Relaxed structures: amorphous Al50Hf50 oxynitride with 35% N

A learned potential made each cell by melting and quenching, and DFT then relaxed it at 0 K.

A cell of the glass, with its volume free (Al21Hf20N21O40), relaxed in r2SCAN+rVV10:
102
Lattice="10.6143 0 0 0 10.6143 0 0 0 10.6143" pbc="T T T"
O 2.405 0.526 0.021
O 0.105 9.73 0.19
N 8.042 0.045 0.478
Hf 4.677 7.075 0.451
Al 4.064 0.988 0.589
O 9.153 3.724 0.656
Al 2.651 9.506 0.735
Hf 5.666 3.747 0.799
O 3.867 2.714 1.008
Al 1.879 5.991 1.01
O 8.485 7.184 1.087
O 10.384 1.545 1.235
N 1.751 4.155 1.208
Hf 10.335 7.86 1.17
Hf 8.153 1.888 1.321
Al 0.117 3.294 1.464
O 3.152 7.055 1.792
Hf 7.337 8.863 1.847
O 4.001 10.298 1.82
Al 0.15 10.547 1.883
O 1.519 9.243 2.108
N 6.4 2.536 2.216
O 4.868 4.938 2.293
O 5.883 7.403 2.284
O 9.376 9.372 2.351
N 0.627 6.669 2.488
Hf 3.195 3.784 2.79
O 6.532 10.295 2.959
N 10.441 3.56 3.294
Al 5.786 6.029 3.378
Al 4.803 10.164 3.444
O 8.397 1.509 3.455
O 2.587 2.11 3.538
Hf 2.223 7.831 3.512
O 0.136 0.352 3.611
Al 0.46 5.286 3.642
Al 6.583 1.665 3.854
O 2.267 5.312 3.892
O 7.947 8.369 4.121
N 7.342 5.424 4.325
O 4.066 8.776 4.28
Hf 8.908 10.194 4.28
Hf 0.764 1.983 4.591
Hf 8.822 3.712 4.637
N 5.094 0.841 4.721
O 4.301 3.735 4.849
O 4.662 6.24 4.806
O 6.977 2.924 5.159
O 10.219 5.399 5.189
Al 7.868 7.011 5.182
N 1.323 7.835 5.27
O 1.997 0.57 5.559
Hf 3.545 1.903 5.616
O 7.583 0.252 5.682
N 1.928 3.312 5.935
Hf 5.995 4.61 5.895
Hf 2.919 5.103 5.857
N 9.866 2.486 6.002
O 10.023 10.057 5.972
Hf 4.948 7.927 6.087
Al 5.982 0.585 6.448
Al 0.284 6.742 6.365
O 9.104 7.164 6.538
N 6.596 6.811 6.572
Hf 1.283 9.565 6.665
Hf 8.977 0.864 7.212
O 4.82 1.92 7.152
O 4.38 5.046 7.238
O 1.462 5.561 7.278
O 3.432 7.652 7.255
O 5.348 9.641 7.294
Hf 0.554 3.567 7.488
Al 8.021 5.926 7.583
N 6.93 4.389 7.833
O 6.976 1.133 7.932
N 0.568 7.999 7.899
O 2.77 10.492 7.928
O 9.553 4.813 7.961
Al 9.395 8.199 8.083
O 0.388 0.295 8.252
N 8.674 9.768 8.504
Al 5.32 4.955 8.747
Al 4.135 9.785 8.728
Al 5.633 2.047 8.774
Hf 2.213 7.075 8.84
Al 1.846 1.029 8.976
N 9.374 1.979 8.971
N 1.787 2.853 8.962
O 8.454 6.949 8.976
Hf 8.496 3.663 9.306
O 4.668 3.436 9.447
Hf 6.923 10.119 9.546
Al 9.737 0.169 9.736
N 5.027 0.535 9.717
N 3.414 8.512 9.966
N 3.292 5.647 10.05
O 6.93 2.627 10.199
Al 2.829 3.784 10.151
N 6.152 5.601 10.339
Al 7.404 6.92 10.336
O 0.871 6.885 10.439
N 6.334 8.421 10.529

A cell of the glass, with its volume free (Al20Hf21N22O39), relaxed in r2SCAN+rVV10:
102
Lattice="10.6269 0 0 0 10.6269 0 0 0 10.6269" pbc="T T T"
O 3.487 0.384 0.005
O 6.157 9.539 0.048
Hf 4.224 3.328 0.137
N 5.726 2.044 0.276
O 8.178 0.47 0.585
O 9.456 5.855 0.613
Al 2.731 6.791 0.649
N 2.155 2.844 0.753
Al 0.815 9.32 0.79
Hf 7.556 2.496 1.065
O 1.664 5.495 1.11
Al 2.486 1.095 1.218
O 9.657 3.235 1.221
N 6.534 7.013 1.161
O 9.891 8.635 1.413
Al 7.979 6.015 1.59
N 1.813 8.049 1.572
N 0.861 0.247 1.724
O 4.123 6.756 1.657
Al 6.22 8.791 1.701
O 7.044 4.45 1.872
O 4.088 4.164 1.981
Hf 0.139 6.727 2.061
Al 2.172 4.112 2.193
Hf 9.095 10.361 2.224
Hf 5.425 5.542 2.716
N 4.789 9.34 2.736
O 3.146 1.254 2.928
O 8.651 1.686 2.87
Al 9.841 3.405 2.912
N 7.473 9.386 2.989
O 0.386 4.766 3.122
Hf 3.281 8.105 3.084
N 8.806 6.511 3.203
O 5.882 1.458 3.41
Hf 1.426 0.574 3.671
O 0.365 2.305 3.828
O 2.641 3.618 3.896
O 0.613 7.197 4.005
O 3.3 6.403 4.147
O 5.939 6.897 4.069
Hf 4.465 2.499 4.248
Hf 5.777 10.254 4.265
O 10.096 10.382 4.319
Hf 7.672 7.808 4.351
O 2.204 9.454 4.434
N 8.798 3.855 4.473
O 5.654 4.159 4.453
Hf 9.152 1.82 4.909
Hf 9.893 5.688 4.867
Hf 1.431 3.233 5.448
Hf 0.325 8.656 5.355
O 7.253 9.475 5.592
O 2.027 1.261 5.656
Al 2.616 6.214 5.735
Hf 7.211 4.46 5.806
N 9.253 7.673 5.849
N 4.779 8.869 5.753
N 4.791 1.313 5.956
O 1.059 5.213 5.982
Al 3.044 9.204 6.049
O 6.921 6.446 6.302
N 7.905 1.352 6.356
O 10.369 2.499 6.432
Al 5.298 7.197 6.407
N 1.919 7.789 6.439
O 3.016 3.503 6.63
O 4.114 5.891 6.708
N 9.141 5.038 6.932
O 0.013 9.875 7.029
Hf 8.578 10.044 6.986
Al 6.222 1.613 7.101
Hf 3.086 1.356 7.389
N 6.691 3.399 7.465
Al 5.01 9.586 7.591
Hf 8.562 6.873 7.744
N 3.148 9.949 7.721
Al 0.349 5.22 7.86
Hf 8.941 2.675 8.029
Al 3.572 4.672 8.02
O 5.458 7.934 8.113
O 2.08 5.657 8.344
O 10.53 6.91 8.421
N 6.006 0.307 8.479
Hf 1.815 7.836 8.481
Al 0.204 0.045 8.644
O 8.113 8.843 8.556
N 9.089 0.682 8.711
O 1.35 1.344 8.669
O 3.22 3.004 8.932
N 0.063 3.809 9.039
Al 6.649 4.357 9.046
O 7.206 6.083 9.069
N 4.889 4.939 9.527
Al 1.499 2.829 9.641
O 0.821 9.318 9.638
Al 7.637 10.316 9.623
O 3.368 7.435 9.778
N 8.037 3.473 9.864
Hf 5.504 6.941 9.919
Al 5.169 0.4 10.263
Al 9.611 4.268 10.448

A cell of the glass, with its volume free (Al21Hf20N21O40), relaxed in r2SCAN+rVV10:
102
Lattice="10.6447 0 0 0 10.6447 0 0 0 10.6447" pbc="T T T"
O 5.229 4.768 0.121
Al 3.465 5.424 0.108
O 2.016 1.507 0.185
Hf 9.674 0 0.267
Al 8.713 2.817 0.687
Hf 1.94 8.094 0.716
Al 7.605 8.045 0.906
Hf 0.192 5.334 0.955
N 3.441 9.719 1.005
Hf 6.515 0.626 1.1
N 5.035 2.276 1.071
O 0.756 9.973 1.27
N 2.154 5.633 1.415
O 0.19 7.353 1.434
N 6.201 9.121 1.535
Al 6.09 3.892 1.61
N 10.128 1.858 1.693
Hf 1.287 1.155 2.065
O 8.307 10.602 2.15
N 7.52 2.794 2.252
O 6.733 5.382 2.364
O 2.344 2.974 2.546
O 4.422 7.298 2.498
O 8.316 7.775 2.523
Al 4.079 2.639 2.63
O 9.768 5.118 2.563
Hf 4.4 9.245 2.83
O 4.551 4.36 2.902
O 5.814 0.368 3.093
Hf 8.811 1.702 3.27
Al 5.296 6.029 3.397
Hf 10.225 7.484 3.384
Hf 2.394 4.978 3.471
Hf 7.368 9.322 3.516
Hf 8.174 4.993 3.859
O 1.53 1.042 4.056
O 2.794 9.105 4.11
O 10.397 9.315 4.094
O 4.199 1.941 4.292
N 1.271 6.563 4.307
O 9.153 3.175 4.612
O 6.549 6.414 4.583
O 5.587 9.116 4.59
O 7.859 0.436 4.719
O 3.772 6.043 4.66
N 9.28 6.398 4.912
Al 2.605 2.019 5.106
Al 2.665 7.62 5.092
Hf 5.831 1.012 5.178
N 2.279 3.786 5.435
O 8.056 8.693 5.375
Hf 1.116 10.121 5.402
O 7.6 4.634 5.968
Al 8.797 10.172 6.028
Al 8.423 3.029 6.203
Al 3.443 5.148 6.222
N 10.289 0.518 6.284
Hf 0.215 6.67 6.307
Hf 7.692 6.732 6.26
Al 5.285 8.882 6.32
O 2.631 0.769 6.394
N 6.718 2.332 6.411
O 3.85 7.912 6.458
N 1.326 8.381 6.516
N 5.349 0 6.848
Al 1.29 4.098 6.987
O 10.27 4.745 7.064
O 4.848 4.818 7.053
Al 6.261 3.951 7.301
N 2.033 5.801 7.282
O 6.337 7.892 7.317
O 8.065 10.353 7.64
Al 3.783 0.333 7.694
N 9.15 7.493 7.738
Al 10.374 1.427 7.852
N 8.874 2.56 7.96
O 1.115 2.685 8.061
Hf 2.615 7.792 8.143
O 7.314 5.177 8.313
Hf 7.039 1.29 8.433
Hf 7.607 8.679 8.69
Hf 9.213 4.447 8.778
O 5.919 2.983 8.864
N 3.452 9.583 8.875
O 3.828 1.465 9.103
O 10.638 0.54 9.318
Al 10.043 7.698 9.374
O 1.059 8.196 9.555
O 6.206 10.222 9.691
Al 1.517 2.838 9.788
O 10.121 6.017 9.844
O 2.974 3.892 9.921
Al 4.529 2.903 9.974
Al 6.69 5.49 9.975
N 3.467 7.129 10.088
Al 3.054 0.209 10.187
N 6.623 7.292 10.162
O 10.581 3.597 10.343
N 8.014 1.353 10.413
Hf 4.929 8.62 10.398
N 8.906 8.786 10.377
O 8.008 4.349 10.622

A cell of the glass, with its volume free (Al21Hf20N21O40), relaxed in r2SCAN+rVV10:
102
Lattice="10.698 0 0 0 10.698 0 0 0 10.698" pbc="T T T"
Al 5.152 0.607 0.012
Al 7.376 4.198 0.016
N 8.02 8.712 0.09
O 1.975 0.379 0.252
O 6.95 0.518 0.462
O 0.409 2.869 0.64
O 4.915 6.732 0.689
O 10.269 7.21 0.777
N 8.155 2.791 0.854
Al 8.4 7.077 0.915
N 5.893 4.107 1.118
N 3.057 3.546 1.238
N 4.891 1.449 1.632
Hf 1.43 4.688 1.643
Hf 8.46 10.055 1.58
Al 9.7 3.093 1.679
Hf 3.45 7.753 1.71
Al 1.397 0.017 1.85
Al 6.519 2.488 1.882
Al 5.702 5.727 1.91
O 7.362 6.221 2.217
O 1.765 6.709 2.17
O 10.478 10.06 2.207
O 10.217 4.636 2.357
O 4.666 9.05 2.48
Al 3.445 2.314 2.616
Hf 0.184 7.996 2.612
O 8.762 8.191 2.564
O 2.072 9.269 2.735
Al 5.253 10.649 2.712
O 1.854 1.403 2.831
O 9.602 2.019 3.028
O 6.972 10.206 3.023
O 4.454 6.047 3.238
O 6.697 2.238 3.632
N 1.848 4.436 3.707
O 4.163 0.483 4.019
O 4.197 3.113 4.109
Hf 8.204 6.687 4.142
N 10.307 6.985 4.295
Al 2.842 9.931 4.339
Hf 0.386 1.444 4.406
Al 3.489 4.744 4.36
O 8.512 4.693 4.405
Hf 0.095 4.892 4.536
O 6.354 7.591 4.473
Al 6.936 9.263 4.553
Hf 8.355 2.673 4.68
Al 4.678 7.135 4.735
O 9.236 0.838 5.109
N 1.506 0.064 5.282
N 3.658 8.556 5.26
O 8.477 9.012 5.366
Hf 5.236 1.707 5.473
N 10.472 3.038 5.55
N 6.144 10.325 5.801
N 3.869 5.86 5.891
O 8.267 6.648 6.267
N 7.197 2.189 6.381
Hf 10.216 7.389 6.412
Hf 8.087 0.029 6.556
N 0.339 5.524 6.556
Al 4.569 9.641 6.567
Al 2.818 7.486 6.722
O 1.25 8.402 6.714
O 4.025 0.643 6.8
O 4.336 3.047 6.899
Al 1.03 10.175 6.906
Al 4.604 4.778 7.22
Hf 10.587 3.734 7.402
O 6.327 5.027 7.361
O 10.008 10.123 7.36
Al 7.204 3.535 7.598
Al 3.255 1.871 7.873
O 8.725 4.403 7.941
N 3.808 8.587 7.927
O 1.897 0.482 8.218
Hf 7.874 6.327 8.209
O 2.216 6.521 8.264
N 1.78 3.111 8.448
N 9.662 7.399 8.542
N 7.647 10.46 8.636
O 9.833 2.113 8.718
O 6.323 7.573 8.818
Al 2.28 4.845 8.911
N 4.127 4.975 9.07
Hf 9.464 9.387 9.209
O 6.827 3.102 9.301
Hf 4.339 7.13 9.4
O 4.214 1.66 9.51
O 0.759 9.226 9.493
Hf 2.914 9.746 9.504
Hf 0.793 7.189 9.75
Al 6.602 9.193 9.659
Hf 8.161 1.5 9.777
Hf 0.805 1.7 9.8
N 4.884 9.627 10.177
O 1.277 5.285 10.303
O 7.984 5.782 10.324
Hf 4.403 3.488 10.541
N 2.694 7.95 10.524
O 9.659 0.338 10.621

A cell of the glass, with its volume free (Al20Hf21N22O39), relaxed in r2SCAN+rVV10:
102
Lattice="10.574 0 0 0 10.574 0 0 0 10.574" pbc="T T T"
N 1.785 8.95 0
Al 0.449 1.992 0.078
O 3.781 1.956 0.25
N 3.672 4.789 0.585
N 9.179 6.454 0.618
Hf 7.994 0.15 0.663
O 1.018 3.564 0.705
Hf 5.203 8.235 0.733
O 1.453 0.85 0.927
O 7.341 8.721 1.075
O 8.15 3.463 1.305
Al 0.931 9.713 1.401
O 9.722 9.656 1.411
N 4.399 10.049 1.462
Hf 5.287 1.301 1.74
Hf 2.792 3.463 1.775
Hf 7.887 5.393 1.814
O 5.991 6.347 1.797
Hf 0.401 6.038 1.986
Al 4.269 5.874 2.102
O 3.82 7.62 2.174
Al 8.922 8.418 2.439
O 7.35 1.026 2.509
O 4.556 2.995 2.689
N 2.027 5.071 3.036
N 9.71 4.844 3.118
O 7.946 7.002 3.057
N 1.782 9.843 3.06
N 10.515 7.594 3.219
Hf 8.49 2.688 3.266
Hf 3.812 9.417 3.418
O 10.485 2.185 3.451
O 7.143 4.135 3.621
Al 1.18 0.887 3.72
Al 6.221 7.028 3.72
N 4.959 0.623 3.789
O 2.371 2.251 3.871
O 5.724 8.68 3.877
O 8.449 9.305 3.893
N 4.75 5.776 3.964
Al 4.169 2.183 4.256
Hf 6.893 10.396 4.307
Hf 0.77 3.935 4.423
Al 0.919 8.71 4.409
Al 3.01 5.979 4.466
Hf 9.197 6.64 4.747
N 8.179 1.502 5.043
O 0.356 10.49 4.972
N 2.458 7.653 5.063
Hf 6.058 4.737 5.25
N 7.131 6.592 5.35
N 4.965 2.961 5.745
N 10.232 5.153 5.75
N 2.405 4.759 5.778
Al 9.756 0.866 5.882
O 3.468 10.107 5.86
O 10.436 7.901 5.994
O 6.58 10.499 6.331
O 0.066 2.406 6.352
O 7.613 3.944 6.36
Al 3.215 8.499 6.519
O 2.588 2.039 6.634
Hf 6.833 2.035 6.584
Al 3.478 3.583 6.71
Hf 1.262 6.125 6.81
Al 6.205 7.071 6.837
Al 3.703 0.762 7.069
O 4.87 8.227 7.116
O 5.371 5.549 7.228
Hf 9.448 3.877 7.293
N 10.356 0.02 7.56
Al 1.215 1.359 7.622
Al 0.085 8.75 7.598
O 7.311 7.966 7.829
O 1.83 8.136 7.779
O 5.187 1.239 8.011
N 8.278 2.107 8.024
Hf 6.177 9.676 8.131
N 0.453 4.935 8.273
O 2.598 0.292 8.373
O 3.717 3.576 8.525
O 2.807 5.95 8.464
Al 9.086 0.614 8.733
O 9.898 7.561 8.748
O 1.081 2.405 9.041
O 8.719 4.699 9.135
Hf 4.798 5.561 9.242
N 7.914 9.883 9.309
Al 4.984 2.376 9.512
O 5.996 3.867 9.537
Hf 1.968 4.305 9.497
Al 10.092 5.908 9.586
Al 2.244 7.434 9.65
O 4.845 9.548 9.59
Hf 8.08 7.826 9.776
Hf 7.81 3.004 9.928
O 6.355 6.81 9.871
O 3.945 7.23 10.124
Hf 3.08 10.459 10.327
N 9.342 1.448 10.415
O 1.159 6.148 10.481
N 6.437 1.488 10.568
